Relaxed structures from a DFT study of these cases:
- an O vacancy with added S near the interface of amorphous Al2O3 on amorphous InGaZnO4
- an O vacancy near the interface of amorphous Al2O3 on amorphous InGaZnO4

They can include metastable forms and reference structures, such as a clean host or a free molecule. Learned potentials proposed many of the starting structures, and made any amorphous part.

A periodic cell (Al52Ga20In20O157SZn20, charge +2), relaxed in r2SCAN:
270
Lattice="11 0 0 0 11 0 0 0 25.6374" pbc="T T T"
O 0.247 9.916 0.247
Ga 8.26 3.726 0.328
O 7.561 9.478 0.26
In 2.554 3.965 0.517
O 5.676 7.178 0.642
Zn 6.9 0.242 0.681
Zn 3.521 0.552 0.697
Ga 5.683 5.303 1.083
O 8.967 5.308 1.062
In 3.565 7.52 1.097
O 1.378 7.721 1.141
In 9.4 9.091 1.094
O 5.864 3.23 1.191
In 10.94 6.138 1.159
O 3.83 5.389 1.354
O 3.084 2.218 1.645
O 9.052 2.644 1.626
O 3.353 9.818 1.608
Zn 10.96 2.893 1.652
O 0.393 0.971 1.76
Zn 1.475 9.662 1.811
O 0.921 4.468 2.188
O 5.838 0.296 2.368
O 9.675 7.517 2.543
Ga 5.836 2.12 2.59
O 8.819 10.56 2.563
O 6.428 5.576 2.857
Zn 8.472 5.787 2.916
Ga 10.39 0.309 3.138
O 4.367 7.723 3.089
Ga 2.898 2.049 3.44
Zn 8.89 2.851 3.538
O 0.437 9.73 3.475
In 4.346 9.909 3.472
O 1.125 6.725 3.713
O 7.177 2.096 3.865
O 4.64 2.721 3.901
Ga 10.798 7.976 3.948
Zn 5.025 4.727 3.968
Ga 1.369 4.883 3.963
O 3.006 0.407 4.202
O 9.399 4.556 4.218
In 7.454 10.944 4.232
Zn 2.939 7.146 4.274
In 6.12 7.358 4.265
O 1.695 3.025 4.375
O 10.125 1.466 4.542
O 6.081 9.421 4.503
O 3.251 5.216 4.589
Zn 1.654 10.215 4.949
O 8.003 6.944 5.01
O 3.026 8.876 5.105
Ga 5.805 2.458 5.486
O 6.234 4.271 5.524
Zn 0.149 2.908 5.629
O 10.772 8.185 5.748
O 8.808 10.147 5.655
O 0.867 4.895 5.884
In 8.364 5.026 5.925
O 6.673 0.957 6.022
O 5.15 6.854 6.111
In 2.811 4.058 6.348
O 4.201 2.401 6.591
In 8.764 8.269 6.61
In 9.857 0.541 6.732
Zn 0.397 6.562 6.67
O 0.965 10.807 6.671
In 4.008 8.366 6.873
Zn 2.792 0.937 6.983
O 9.746 2.656 7.051
O 1.548 2.545 7.164
Zn 5.776 5.429 7.281
O 9.518 6.322 7.311
O 4.253 10.461 7.294
O 1.9 7.653 7.535
Ga 0.935 9.248 7.682
In 6.489 10.854 7.728
O 7.482 4.525 7.776
O 7.075 8.821 7.807
O 4.087 4.571 8.049
O 10.219 9.08 8.341
O 8.472 0.484 8.391
Ga 4.445 2.673 8.507
In 8.116 2.662 8.569
O 6.118 1.932 8.673
In 0.249 3.106 8.736
Zn 8.691 5.576 8.932
O 4.251 8.347 9.008
O 3.35 1.206 9.109
O 2.019 9.772 9.222
Ga 3.934 10.271 9.167
O 10.951 1.128 9.351
O 5.97 6.11 9.413
O 9.524 3.942 9.612
Zn 2.391 7.755 9.56
In 6.323 8.165 9.635
O 1.837 3.946 9.841
Ga 4.448 5.229 9.831
Zn 1.616 0.502 9.93
Ga 10.094 8.128 9.896
O 5.704 10.43 9.867
O 8.479 7.207 10.026
O 0.573 7.105 10.186
In 9.388 0.287 10.372
O 4.511 3.426 10.381
Zn 6.092 1.375 10.57
O 8.01 1.828 10.694
O 3.277 6.352 10.77
Ga 2.864 2.889 11.067
In 1.184 5.434 11.199
O 9.791 9.433 11.214
O 2.125 1.298 11.591
Zn 8.129 6.545 11.757
O 3.445 9.259 11.796
O 0.04 3.638 11.879
O 5.969 8.396 11.892
In 9.106 2.996 12.022
Ga 4.324 7.404 12.028
Zn 5.091 10.261 12.234
O 5.289 1.151 12.263
O 8.01 4.755 12.284
O 10.102 0.958 12.538
O 2.606 3.973 12.565
O 5.475 5.968 12.633
Ga 0.915 1.038 12.937
Ga 9.863 8.982 13.015
O 8.37 7.796 13.197
O 0.858 5.625 13.315
O 0.564 8.249 13.263
Ga 2.342 9.069 13.279
Al 0.95 3.865 13.353
Al 6.683 4.909 13.382
Zn 3.981 4.89 13.486
O 3.246 7.307 13.506
Ga 6.047 1.957 13.707
O 7.898 2.169 13.728
O 5.531 3.687 13.824
Ga 6.663 8.329 13.757
O 1.485 10.632 13.909
O 6.252 10.096 14.047
O 0.997 2.354 14.205
Al 0.676 6.917 14.441
O 9.496 9.894 14.549
In 9.21 0.942 14.764
S 10.02 4.315 14.905
O 7.277 5.565 14.944
O 3.103 9.211 15.093
Al 3.606 7.503 15.335
O 5.687 7.586 15.263
O 5.302 1.403 15.369
O 4.061 5.669 15.376
O 10.233 7.186 15.416
Al 6.102 10.836 15.65
O 1.907 6.731 15.653
Al 1.898 10.355 15.687
O 2.905 3.39 15.812
O 0.511 4.277 15.844
Al 8.73 6.269 15.838
Al 5.732 5.734 15.941
Al 1.228 2.447 16.018
Al 9.812 8.851 15.976
Al 2.462 5.087 16.097
O 7.751 0.206 16.229
O 2.102 0.961 16.304
O 8.21 8.04 16.313
O 10.365 1.867 16.353
Al 4.48 2.701 16.373
O 0.395 9.599 16.391
O 5.606 4.069 16.745
O 5.486 9.668 16.8
Al 9.438 3.339 16.911
Al 6.555 8.175 16.952
O 8.703 5.047 17.214
O 7.819 2.695 17.343
O 3.835 7.613 17.288
O 6.473 6.351 17.465
Al 7.074 4.285 17.704
O 2.655 10.113 17.665
Al 7.768 1.006 17.813
O 2.377 5.189 17.845
Al 4.13 9.256 17.848
O 4.169 1.903 17.911
O 1.359 2.584 18.014
Al 2.522 1.01 18.142
Al 0.892 9.528 18.117
Al 2.657 6.844 18.382
O 10.121 3.407 18.572
O 1.28 7.88 18.568
O 10.13 9.043 18.636
O 6.346 0.446 18.656
O 9.25 0.745 18.749
Al 1.076 4.275 18.715
O 6.764 8.497 18.72
O 0.815 0.186 18.84
Al 10.803 1.741 18.791
O 10.977 5.662 18.854
Al 7.127 6.775 19.192
Al 9.322 4.998 19.299
Al 10.608 7.373 19.306
O 7.372 4.681 19.396
O 8.857 6.777 19.4
Al 5.005 1.466 19.483
O 4.49 9.278 19.628
Al 9.403 10.247 19.704
Al 6.307 9.92 19.831
O 3.24 0.835 19.886
O 3.388 6.69 19.973
O 1.823 4.213 20.371
O 5.873 6.358 20.376
O 0.413 1.89 20.498
O 5.893 2.754 20.455
O 7.914 10.194 20.551
Al 0.941 0.154 20.755
Al 6.071 4.586 20.831
Al 4.779 7.725 20.777
O 2 9.701 20.839
O 5.468 0.307 20.895
O 9.724 4.657 20.998
O 0.064 7.402 21.018
Al 3.696 10.414 20.974
Al 2.896 5.445 21.114
O 10.389 10.366 21.111
Al 1.267 2.969 21.536
O 6.154 8.746 21.453
O 4.319 4.535 21.66
Al 6.529 1.617 21.828
Al 1.605 8.135 21.8
Al 0.012 5.741 21.883
O 3.564 8.247 22.021
O 1.788 6.26 22.207
Al 7.53 9.59 22.171
O 8.198 2.312 22.255
O 7.123 4.833 22.322
Al 8.79 4.155 22.427
O 2.662 2.424 22.528
O 0.972 0.437 22.554
O 0.432 3.975 22.674
O 3.811 10.893 22.786
Al 10.554 10.225 22.904
O 6.925 0.082 23.017
Al 4.102 3.345 22.954
O 9.012 9.06 23.007
O 5.563 2.369 23.143
O 9.742 5.915 23.141
Al 2.432 0.827 23.342
O 0.715 8.834 23.285
O 4.977 6.431 23.573
Al 6.532 5.761 23.724
Al 4.115 7.909 23.651
Al 9.243 7.45 23.796
Al 5.297 10.823 23.767
Al 8.66 1.7 23.877
O 9.958 0.517 24.196
O 9.271 3.513 24.2
O 7.538 7.164 24.201
O 5.343 9.115 24.26
Al 0.052 3.935 24.36
O 4.036 3.477 24.714
O 2.804 8.061 24.781
O 2.109 0.533 25.001
Al 5.688 2.642 25.04
Al 1.017 8.391 25.026
O 6.662 4.601 25.099
O 7.469 1.937 25.191
O 0.978 5.146 25.22
Al 6.545 8.23 25.222
O 5.162 0.808 25.25
O 10.238 7.666 25.254
O 0.533 2.573 25.361
Al 0.402 0.748 25.527

A periodic cell (Al52Ga20In20O157SZn20, charge +3, net moment 1 μB), relaxed in r2SCAN:
270
Lattice="11 0 0 0 11 0 0 0 25.6374" pbc="T T T"
Ga 8.351 3.695 0.218
O 7.56 9.457 0.23
O 0.281 9.912 0.216
In 2.561 3.947 0.506
Zn 3.533 0.547 0.714
O 5.684 7.148 0.671
Zn 6.965 0.226 0.796
O 8.97 5.293 1.04
Ga 5.691 5.257 1.074
In 10.931 6.126 1.147
In 3.566 7.478 1.136
In 9.402 9.094 1.071
O 5.782 3.208 1.166
O 1.391 7.712 1.168
O 3.837 5.354 1.371
O 9.073 2.646 1.588
Zn 10.984 2.906 1.622
O 0.38 0.968 1.721
O 3.068 2.194 1.686
O 3.292 9.874 1.703
Zn 1.42 9.657 1.835
O 0.912 4.501 2.176
O 5.781 0.3 2.424
O 8.702 10.649 2.412
O 9.605 7.525 2.534
Ga 5.729 2.143 2.582
O 6.397 5.568 2.857
Zn 8.424 5.786 2.874
Ga 10.285 0.349 3.037
O 4.286 7.724 3.128
Ga 2.829 2.068 3.477
Zn 8.821 2.937 3.467
O 0.303 9.749 3.456
In 4.206 9.918 3.572
O 7.112 2.174 3.817
O 1.045 6.746 3.774
O 4.574 2.743 3.923
Zn 4.957 4.755 3.942
Ga 1.317 4.907 3.978
Ga 10.682 7.975 3.963
In 7.312 10.958 4.127
O 9.364 4.597 4.234
O 1.56 3.05 4.292
Zn 2.871 7.147 4.332
In 6.035 7.373 4.293
O 2.89 0.489 4.446
O 10.034 1.5 4.448
O 3.189 5.211 4.598
O 5.948 9.447 4.573
O 7.915 6.966 5.022
Zn 1.435 10.147 5.015
O 2.905 8.913 5.122
O 8.711 10.069 5.423
Ga 5.84 2.542 5.462
O 6.202 4.367 5.521
Zn 0.141 2.934 5.597
O 10.655 8.188 5.765
In 8.314 5.069 5.941
O 6.709 1.014 5.966
O 0.863 4.922 5.971
O 5.009 6.911 6.117
In 9.679 0.568 6.415
In 2.821 4.144 6.442
Zn 2.935 0.986 6.509
O 4.274 2.47 6.594
In 8.655 8.286 6.573
Zn 0.325 6.604 6.717
O 0.683 10.792 6.671
In 3.893 8.434 6.91
O 1.626 2.442 7.03
O 9.787 2.64 7.016
Zn 5.686 5.476 7.308
O 4.169 10.581 7.285
O 9.429 6.383 7.378
O 1.765 7.801 7.577
In 6.413 10.913 7.661
O 7.483 4.474 7.791
O 7.051 8.904 7.787
Ga 0.777 9.377 7.838
O 4.06 4.598 8.098
O 8.475 0.488 8.173
In 8.137 2.623 8.53
Ga 4.488 2.76 8.515
O 6.137 1.921 8.646
In 0.298 2.922 8.596
O 10.104 9.175 8.645
Zn 8.589 5.582 8.989
O 4.208 8.502 9.016
O 5.985 6.233 9.198
Ga 3.901 10.434 9.168
O 1.977 9.907 9.252
O 3.431 1.344 9.412
O 9.599 3.893 9.602
Zn 2.348 7.876 9.553
In 6.3 8.258 9.621
O 10.898 1.25 9.762
O 1.821 3.7 9.789
O 5.727 10.466 9.829
In 9.329 10.973 10.036
Ga 9.988 7.993 10.092
Zn 1.584 0.509 10.16
Ga 4.751 5.319 10.18
O 0.558 7.097 10.2
O 8.361 7.111 10.221
O 4.677 3.475 10.378
Zn 6.161 1.362 10.568
O 8.108 1.641 10.618
O 3.229 6.438 10.623
In 1.375 5.367 10.902
Ga 3.051 2.75 10.974
O 9.804 9.389 11.359
In 9.412 3.004 11.604
O 2.093 1.38 11.766
O 3.33 9.263 11.816
O 5.415 5.942 11.929
Zn 7.488 6.356 11.878
Ga 4.246 7.509 11.939
O 5.916 8.492 11.953
O 0.095 4.224 12.137
O 5.127 1.174 12.172
O 8.023 4.515 12.247
O 2.773 4.127 12.338
Zn 4.997 10.28 12.276
O 10.074 1.289 12.758
Ga 0.881 1.083 13.099
Ga 9.834 8.777 13.119
O 8.283 7.655 13.257
Ga 2.252 8.975 13.313
Al 1.342 3.927 13.36
Zn 4.181 5.078 13.365
O 0.561 7.964 13.385
O 3.32 7.243 13.507
Ga 5.746 1.933 13.684
O 5.533 3.756 13.756
Al 7.276 4.064 13.782
Ga 6.692 8.444 13.796
O 7.604 2.283 13.912
O 1.342 10.542 13.906
O 6.247 10.204 14.046
O 1.145 2.48 14.239
S 9.752 4.562 14.265
O 1.419 5.287 14.392
O 9.49 9.881 14.534
In 9.136 1.018 14.702
Al 0.758 6.866 14.803
O 7.271 5.479 14.906
O 3.119 9.231 15.034
O 5.7 7.594 15.214
O 5.2 1.394 15.377
O 4.067 5.68 15.357
Al 3.696 7.534 15.366
O 10.253 7.219 15.62
Al 1.892 10.356 15.667
Al 6.132 10.903 15.672
Al 8.67 6.376 15.767
O 2.948 3.374 15.858
Al 5.736 5.666 15.889
Al 2.377 5.069 16.028
O 2.025 6.97 16.019
Al 9.784 8.928 16.04
Al 1.264 2.482 16.076
O 7.788 0.243 16.217
O 10.383 1.937 16.154
O 8.142 8.118 16.233
O 2.104 0.946 16.3
Al 4.483 2.727 16.408
O 0.405 9.63 16.405
O 0.551 4.161 16.595
O 5.707 4.019 16.709
O 5.531 9.726 16.805
Al 9.802 3.478 16.887
Al 6.496 8.16 16.93
O 8.846 5.047 16.981
O 8.041 2.729 17.263
O 4.065 7.674 17.302
O 6.581 6.316 17.38
Al 7.248 4.265 17.574
O 2.687 10.098 17.673
Al 7.89 1.072 17.787
O 2.555 5.176 17.832
O 4.219 1.869 17.907
Al 4.198 9.317 17.875
Al 0.932 9.514 18.108
Al 2.563 0.981 18.151
O 1.406 2.422 18.151
Al 2.727 6.871 18.198
Al 1.132 4.248 18.474
O 1.329 7.873 18.591
O 10.132 8.99 18.572
O 6.465 0.484 18.664
O 10.141 3.362 18.676
O 6.8 8.459 18.701
O 9.333 0.717 18.758
O 0.836 0.097 18.945
Al 10.863 1.724 18.933
O 0.05 5.61 18.979
Al 7.196 6.725 19.127
Al 10.661 7.325 19.201
O 7.469 4.676 19.302
Al 5.076 1.469 19.438
Al 9.398 4.915 19.41
O 8.933 6.723 19.407
O 4.571 9.326 19.647
Al 9.479 10.206 19.688
O 3.474 6.732 19.846
Al 6.398 9.912 19.804
O 3.336 0.828 19.883
O 1.879 4.136 20.243
O 5.951 6.345 20.345
O 5.924 2.784 20.413
O 0.418 1.807 20.635
O 7.993 10.142 20.558
Al 4.825 7.709 20.73
Al 0.985 0.082 20.816
Al 6.098 4.594 20.782
O 5.57 0.325 20.909
Al 2.942 5.405 20.856
O 2.131 9.696 20.894
O 0.117 7.393 21
Al 3.802 10.464 20.973
O 9.695 4.569 21.116
O 10.467 10.209 21.118
Al 1.367 2.973 21.476
O 6.182 8.738 21.46
O 4.317 4.545 21.601
Al 6.492 1.663 21.766
Al 1.747 8.18 21.832
Al 0.009 5.627 21.905
O 1.754 6.283 21.917
O 3.622 8.107 22.049
Al 7.582 9.522 22.163
O 8.174 2.174 22.251
O 7.129 4.755 22.303
Al 8.713 3.922 22.441
O 2.722 2.357 22.476
O 1.018 0.313 22.62
O 0.613 4.012 22.657
O 3.89 10.859 22.796
Al 4.111 3.356 22.924
Al 10.602 10.136 22.926
O 9.052 9 23.007
O 7.044 0.024 23.122
O 5.574 2.357 23.125
O 9.933 6 23.202
Al 2.487 0.793 23.344
O 0.77 8.741 23.292
O 5.015 6.334 23.638
Al 6.582 5.692 23.729
Al 4.172 7.821 23.683
Al 8.405 1.254 23.799
Al 9.282 7.43 23.845
Al 5.345 10.763 23.82
O 9.295 3.605 24.145
O 9.921 0.406 24.166
O 7.574 7.104 24.216
Al 0.067 3.962 24.313
O 5.38 9.05 24.257
O 4.03 3.449 24.687
O 2.845 8.01 24.802
O 2.146 0.554 25.008
Al 5.691 2.618 25.037
O 6.691 4.531 25.094
Al 1.055 8.361 25.052
O 7.479 1.886 25.183
O 1.013 5.146 25.211
Al 6.57 8.17 25.237
O 5.185 0.773 25.271
O 0.519 2.573 25.314
O 10.254 7.679 25.303
Al 0.413 0.749 25.485

A periodic cell (Al52Ga20In20O157SZn20, charge +3, net moment 1 μB), relaxed in r2SCAN:
270
Lattice="11 0 0 0 11 0 0 0 25.6374" pbc="T T T"
Ga 8.257 3.709 0.07
O 0.329 9.955 0.224
O 7.604 9.439 0.25
In 2.595 3.981 0.474
O 5.739 7.14 0.61
Zn 3.518 0.593 0.719
Zn 6.786 0.084 0.769
O 9.02 5.228 1.088
Ga 5.704 5.273 1.091
In 3.642 7.543 1.089
In 9.46 9.149 1.117
O 5.845 3.22 1.165
O 1.469 7.766 1.164
O 3.857 5.4 1.342
In 0.056 6.188 1.272
O 3.03 2.257 1.65
Zn 0.039 2.946 1.578
O 9.069 3.036 1.621
O 3.401 9.842 1.597
O 0.257 1.029 1.667
Zn 1.522 9.7 1.805
O 0.908 4.49 2.269
O 5.776 0.335 2.386
Ga 5.883 2.155 2.601
O 9.694 7.52 2.558
O 8.813 10.584 2.579
O 6.438 5.58 2.863
Zn 8.461 5.842 2.96
Ga 10.402 0.342 3.126
O 4.391 7.75 3.097
Ga 2.923 2.101 3.457
O 0.448 9.763 3.461
In 4.374 9.946 3.482
Zn 8.933 2.917 3.594
O 1.119 6.738 3.721
O 7.248 2.088 3.824
O 4.671 2.75 3.898
Zn 5.009 4.774 4.007
Ga 1.358 4.883 4.039
Ga 10.81 8.005 3.971
O 3.004 0.427 4.152
O 9.363 4.636 4.251
Zn 2.938 7.173 4.267
In 6.119 7.399 4.287
In 7.526 10.997 4.329
O 10.143 1.56 4.442
O 1.735 3.038 4.439
O 6.125 9.47 4.511
O 3.236 5.253 4.646
Zn 1.675 10.258 4.942
O 8.006 6.995 5.002
O 3.045 8.903 5.111
Ga 5.745 2.491 5.528
O 6.21 4.287 5.537
Zn 0.164 2.789 5.659
O 10.766 8.195 5.771
O 8.87 10.23 5.763
O 0.827 4.876 5.929
In 8.288 5.069 5.944
O 6.649 1.012 6.042
O 5.177 6.86 6.135
In 2.781 4.102 6.441
O 4.156 2.413 6.611
In 8.736 8.301 6.615
Zn 0.327 6.538 6.685
O 1.019 10.788 6.693
In 4.031 8.377 6.874
Zn 2.779 0.951 7.042
In 9.923 0.431 7.077
O 9.716 2.563 7.093
O 1.514 2.532 7.196
O 9.452 6.354 7.345
O 4.247 10.474 7.345
Zn 5.697 5.439 7.389
O 1.901 7.604 7.504
Ga 0.96 9.194 7.646
In 6.43 10.872 7.733
O 7.438 4.518 7.792
O 7.016 8.84 7.775
O 4.061 4.571 8.143
O 10.23 9.129 8.322
O 8.361 0.436 8.52
Ga 4.401 2.72 8.539
In 8.039 2.642 8.559
O 6.045 1.905 8.689
In 0.172 3.088 8.736
Zn 8.615 5.585 8.97
O 4.24 8.333 9.003
O 3.308 1.216 9.161
O 2.006 9.733 9.23
Ga 3.901 10.249 9.216
O 10.858 1.045 9.267
O 5.984 6.111 9.44
Zn 2.376 7.681 9.488
O 9.441 3.919 9.62
In 6.298 8.175 9.616
O 1.76 3.895 9.821
Zn 1.541 0.465 9.9
Ga 10.066 8.171 9.886
O 8.437 7.273 10.011
O 5.655 10.373 9.974
Ga 4.606 5.221 10.215
O 0.51 7.098 10.158
O 4.495 3.368 10.449
In 9.318 0.328 10.487
Zn 6.001 1.382 10.595
O 7.911 1.859 10.71
O 3.174 6.37 10.738
Ga 2.8 2.845 11.015
In 1.168 5.441 11.156
O 9.785 9.444 11.244
O 1.999 1.295 11.562
O 10.947 3.737 11.833
Zn 7.986 6.69 11.757
In 8.996 3.099 11.945
O 3.459 9.224 11.853
Ga 4.221 7.393 12.048
O 5.978 8.217 12.026
O 7.793 4.83 12.083
O 5.161 5.69 12.234
O 5.198 1.108 12.281
Zn 5.131 10.204 12.257
O 10.057 1.041 12.506
O 2.501 4.011 12.476
Ga 0.859 1.036 12.963
Ga 9.879 8.967 13.037
Al 6.466 4.902 13.198
Al 0.899 3.848 13.293
O 8.391 7.778 13.281
O 0.566 8.206 13.282
Ga 2.314 9.056 13.309
O 0.747 5.567 13.476
O 3.179 7.233 13.543
Zn 3.804 4.826 13.591
Ga 5.965 1.948 13.694
O 7.807 2.185 13.653
O 5.409 3.671 13.801
Ga 6.682 8.35 13.882
O 1.449 10.632 13.909
O 6.274 10.122 14.067
O 0.973 2.402 14.192
S 9.596 4.505 14.307
Al 0.654 6.934 14.537
O 9.521 9.961 14.515
In 9.135 1.011 14.731
O 7.048 5.7 14.705
O 3.028 9.178 15.107
O 5.563 7.621 15.279
O 5.303 1.405 15.379
O 3.991 5.641 15.411
O 10.181 7.243 15.426
Al 3.556 7.474 15.378
Al 8.601 6.379 15.541
Al 1.854 10.363 15.697
Al 6.123 10.861 15.679
O 2.923 3.373 15.791
O 1.862 6.714 15.752
Al 5.67 5.713 15.921
Al 1.225 2.472 16.016
Al 9.757 8.916 15.96
O 8.082 8.132 16.11
O 7.779 0.213 16.234
O 10.361 1.95 16.184
Al 2.322 5.021 16.191
O 2.068 0.965 16.311
O 0.556 4.208 16.321
Al 4.494 2.71 16.369
O 0.355 9.615 16.411
O 5.683 4.043 16.694
Al 9.768 3.523 16.841
O 8.744 5.059 16.798
O 5.472 9.706 16.819
Al 6.491 8.178 16.924
O 8.032 2.729 17.247
O 3.862 7.627 17.309
O 6.536 6.345 17.379
Al 7.229 4.258 17.543
O 2.635 10.111 17.665
Al 7.857 1.079 17.788
O 4.178 1.89 17.896
O 2.495 5.175 17.928
Al 4.119 9.277 17.856
O 1.381 2.507 18.122
Al 0.886 9.516 18.13
Al 2.524 0.995 18.155
Al 2.701 6.845 18.406
O 6.428 0.482 18.648
O 10.147 3.429 18.623
O 1.307 7.869 18.582
O 10.134 9.015 18.647
Al 1.119 4.262 18.664
O 6.819 8.476 18.677
O 9.302 0.76 18.764
O 0.813 0.155 18.908
Al 10.833 1.757 18.898
O 0.021 5.633 18.944
Al 7.189 6.737 19.106
O 7.483 4.658 19.268
Al 10.65 7.351 19.323
Al 5.03 1.431 19.436
O 8.907 6.73 19.389
Al 9.394 4.96 19.453
O 4.556 9.274 19.616
Al 9.455 10.25 19.703
Al 6.373 9.907 19.791
O 3.314 0.768 19.878
O 3.463 6.704 19.984
O 5.944 6.323 20.305
O 5.92 2.75 20.391
O 1.873 4.199 20.352
O 7.963 10.175 20.547
O 0.42 1.868 20.597
Al 0.962 0.124 20.799
Al 6.096 4.569 20.752
Al 4.857 7.698 20.76
O 2.02 9.673 20.848
O 5.545 0.281 20.907
O 0.106 7.373 21.038
Al 3.728 10.334 20.996
Al 2.956 5.424 21.077
O 10.41 10.335 21.137
O 9.719 4.643 21.155
O 6.231 8.7 21.433
Al 1.342 2.982 21.537
O 4.376 4.505 21.627
Al 6.498 1.62 21.725
Al 1.652 8.115 21.8
Al 0.132 5.734 21.945
O 3.658 8.321 21.992
Al 7.611 9.505 22.144
O 8.182 2.148 22.215
O 1.917 6.292 22.188
O 7.138 4.741 22.263
Al 8.711 3.885 22.382
O 2.734 2.364 22.47
O 1.018 0.355 22.605
O 0.615 4.028 22.688
O 3.865 10.873 22.805
Al 4.147 3.306 22.913
Al 10.606 10.158 22.916
O 9.07 8.996 23.012
O 7.064 0.014 23.109
O 5.591 2.287 23.117
Al 2.48 0.816 23.344
O 0.753 8.774 23.31
O 10.154 5.994 23.373
O 5.064 6.454 23.478
Al 4.175 7.913 23.619
Al 6.589 5.727 23.656
Al 8.393 1.228 23.772
Al 5.346 10.798 23.773
Al 9.376 7.438 23.864
O 9.243 3.684 24.095
O 9.917 0.415 24.164
O 7.647 7.081 24.186
O 5.43 9.088 24.239
Al 0.003 4.156 24.308
O 4.072 3.45 24.672
O 2.878 8.065 24.771
O 2.127 0.665 25.013
Al 5.693 2.603 25.039
O 6.657 4.582 25.05
Al 1.086 8.395 25.051
O 7.505 1.919 25.165
Al 6.627 8.167 25.181
O 5.194 0.774 25.259
O 0.406 2.66 25.273
O 1.045 5.191 25.308
Al 0.377 0.817 25.448
O 10.268 7.702 25.381
